Relaxed structures: SrSnO3/SrHfO3 on SrHfO3(001)

Each layer is strained to the substrate's lattice, and an alloy is one ordered cell. In a superlattice, the layers' middles were held while the interfaces relaxed.

A superlattice of the two layers (Hf11O72Sn13Sr24), relaxed in r2SCAN:
120
Lattice="5.78 0 0 0 5.78 0 0 0 48.5494" pbc="T T T"
Hf 0.004 0.006 0.018
Sn 2.887 2.896 0.021
O 4.175 1.301 0.304
O 4.485 4.184 0.306
O 0.387 0.084 2.048
Sr 5.745 2.756 2.037
O 2.495 2.973 2.041
Sr 2.914 5.642 2.033
O 4.142 1.254 3.794
O 4.525 4.146 3.796
Hf 5.776 0.003 4.088
Hf 2.891 2.891 4.082
O 1.255 1.637 4.377
O 1.632 4.525 4.375
Sr 2.859 0.147 6.122
O 3.288 2.806 6.122
Sr 0.03 3.038 6.123
O 5.379 5.696 6.127
O 1.259 1.632 7.868
O 1.631 4.522 7.868
Hf 0 0 8.166
Hf 2.89 2.89 8.166
O 4.149 1.258 8.464
O 4.521 4.148 8.464
O 0.401 0.085 10.207
Sr 5.749 2.743 10.207
O 2.489 2.975 10.207
Sr 2.921 5.633 10.207
O 4.149 1.258 11.951
O 4.521 4.148 11.951
Hf 0 0 12.249
Hf 2.89 2.89 12.249
O 1.259 1.632 12.547
O 1.631 4.522 12.547
Sr 2.859 0.147 14.29
O 3.291 2.805 14.29
Sr 0.031 3.037 14.29
O 5.379 5.695 14.29
O 1.259 1.634 16.036
O 1.631 4.524 16.036
Hf 5.779 0.002 16.331
Hf 2.891 2.892 16.331
O 4.148 1.26 16.628
O 4.522 4.15 16.628
O 0.395 0.089 18.374
Sr 5.751 2.749 18.378
O 2.495 2.979 18.374
Sr 2.919 5.639 18.378
O 4.146 1.263 20.125
O 4.524 4.153 20.125
Hf 0.004 0.006 20.411
Hf 2.886 2.896 20.411
O 1.251 1.647 20.691
O 1.639 4.537 20.691
Sr 2.859 0.146 22.466
O 3.276 2.814 22.455
Sr 0.031 3.036 22.465
O 5.394 5.704 22.455
O 1.281 1.603 24.161
O 1.609 4.493 24.161
Sn 2.894 2.885 24.462
Sn 5.776 5.775 24.462
O 4.166 1.273 24.76
O 4.504 4.163 24.76
O 0.409 0.082 26.469
Sr 5.748 2.736 26.472
O 2.481 2.972 26.469
Sr 2.922 5.626 26.472
O 4.167 1.277 28.184
O 4.503 4.167 28.184
Sn 2.89 2.887 28.477
Sn 0 5.777 28.477
O 1.277 1.608 28.771
O 1.613 4.498 28.771
Sr 2.858 0.149 30.485
O 3.297 2.804 30.485
Sr 0.032 3.039 30.485
O 5.373 5.694 30.485
O 1.278 1.609 32.199
O 1.612 4.5 32.199
Sn 0 0 32.492
Sn 2.89 2.89 32.492
O 4.168 1.28 32.786
O 4.502 4.17 32.786
O 0.407 0.084 34.499
Sr 5.748 2.741 34.499
O 2.483 2.974 34.499
Sr 2.922 5.631 34.499
O 4.168 1.28 36.213
O 4.502 4.17 36.213
Sn 0 0 36.507
Sn 2.89 2.89 36.507
O 1.278 1.609 36.8
O 1.612 4.5 36.8
Sr 2.858 0.149 38.514
O 3.297 2.806 38.514
Sr 0.032 3.039 38.514
O 5.373 5.696 38.514
O 1.278 1.609 40.227
O 1.613 4.499 40.226
Sn 2.89 2.889 40.522
Sn 0.001 5.779 40.52
O 4.168 1.279 40.814
O 4.503 4.169 40.814
O 0.41 0.082 42.527
Sr 5.75 2.738 42.525
O 2.483 2.975 42.529
Sr 2.924 5.628 42.527
O 4.169 1.277 44.24
O 4.506 4.164 44.24
Sn 2.895 2.888 44.538
Sn 0.001 5.776 44.531
O 1.285 1.605 44.83
O 1.615 4.496 44.835
Sr 2.868 0.146 46.538
O 3.304 2.81 46.547
Sr 0.041 3.028 46.533
O 5.403 5.712 46.533
O 1.292 1.616 48.286
O 1.612 4.499 48.289
